Relaxed structures from a DFT study of the etch step (*O)3SiF + PF3(g) → (*O)2SiF2 + *OPF2 (PF3 breaking the Si-O back bond) on amorphous SiO2 with 4.1 OH per nm²

They can include metastable forms, forms that only their symmetry keeps from distorting, and reference structures, such as a clean host or a free molecule. Many lattices were held, and may come from another functional. Learned potentials proposed many of the starting structures, and made any amorphous part.

A slab (4 F, 11 H, 59 O, 1 P and 29 Si atoms), relaxed in r2SCAN+rVV10 with the first 34 atoms held:
104
Lattice="12.0481 0 0 -0.1842 12.0409 0 0 0 25" pbc="T T F"
H 6.495 8.504 6
H 1.397 2.37 6.221
H 5.891 4.253 6.189
H 11.44 11.547 6.236
O 0.269 11.59 6.618
O 0.771 2.226 6.933
O 8.161 3.645 7.092
H 10.634 4.226 7.212
Si 6.606 3.958 7.436
Si 6.571 8.685 7.449
Si 0.771 0.764 7.654
O 7.192 10.182 7.744
H 2.94 4.14 7.884
Si 9.444 3.98 8.027
O 5.941 2.668 8.148
O 7.549 7.546 8.092
O 5.076 8.57 8.086
O 2.237 0.405 8.21
O 6.488 5.182 8.481
O 9.145 0.083 8.704
O 11.695 0.874 8.784
O 9.067 5.368 8.81
O 3.884 10.753 8.875
O 9.703 2.679 8.951
Si 7.654 6.183 8.968
Si 7.948 10.878 9
Si 3.326 0.06 9.346
Si 10.2 1.178 9.301
Si 4.285 9.267 9.312
O 8.806 9.659 9.647
O 2.968 8.441 9.835
O 6.863 11.426 10.101
O 5.329 9.28 10.562
O 2.308 11.819 10.685
Si 2.94 4.276 9.351
O 2.971 5.872 9.491
Si 5.333 2.52 9.635
O 4.484 1.147 9.659
O 4.309 3.704 10.005
O 1.712 3.585 10.184
O 7.345 6.452 10.528
Si 2.861 7.023 10.594
O 6.583 2.677 10.653
O 10.258 1.04 10.906
Si 9.273 9.516 11.198
O 1.45 6.792 11.35
O 10.819 9.888 11.409
O 4.166 7.037 11.571
Si 1.278 3.258 11.728
Si 7.155 11.538 11.707
O 11.714 3.075 11.781
O 8.996 8.036 11.755
Si 7.535 2.549 11.949
O 9.042 3.15 11.882
Si 4.989 8.406 11.919
Si 10.375 2.204 12.036
Si 7.685 7.105 11.96
O 8.386 10.559 12.068
Si 2.055 0.273 12.156
O 7.749 0.976 12.166
O 2.026 1.901 12.241
O 0.362 11.781 12.323
O 6.435 8.001 12.501
O 1.679 4.533 12.672
Si 11.637 10.418 12.698
Si 1.215 6.095 12.803
O 5.978 11.156 12.75
O 4.031 9.249 12.902
O 7.989 6.008 13.091
O 0.597 9.232 13.109
O 6.796 3.217 13.232
O 2.806 11.607 13.276
O 11.74 6.183 13.355
O 10.399 1.512 13.49
P 5.332 3.74 13.627
F 4.614 2.333 13.799
O 2.06 7.063 13.818
O 10.634 10.887 13.897
Si 3.446 10.296 13.994
Si 1.309 8.427 14.34
Si 6.144 11.044 14.378
H 8.022 9.827 14.464
Si 10.733 0.336 14.556
Si 8.325 6.239 14.681
O 9.699 7.114 14.756
O 7.122 9.811 14.815
Si 11.242 6.644 14.864
O 2.387 9.481 14.925
O 4.666 10.769 14.946
O 6.922 0.38 14.99
F 5.655 3.982 15.158
O 0.105 0.593 15.282
O 0.132 7.908 15.324
H 6.934 7.906 15.266
O 8.689 4.82 15.371
O 7.111 6.969 15.439
H 8.024 4.144 15.536
O 9.512 0.307 15.621
H 0.277 1.424 15.731
O 11.419 5.432 15.916
H 10.605 4.921 16.041
Si 8.047 0.753 16.072
F 7.997 2.316 16.28
F 7.722 0.097 17.459
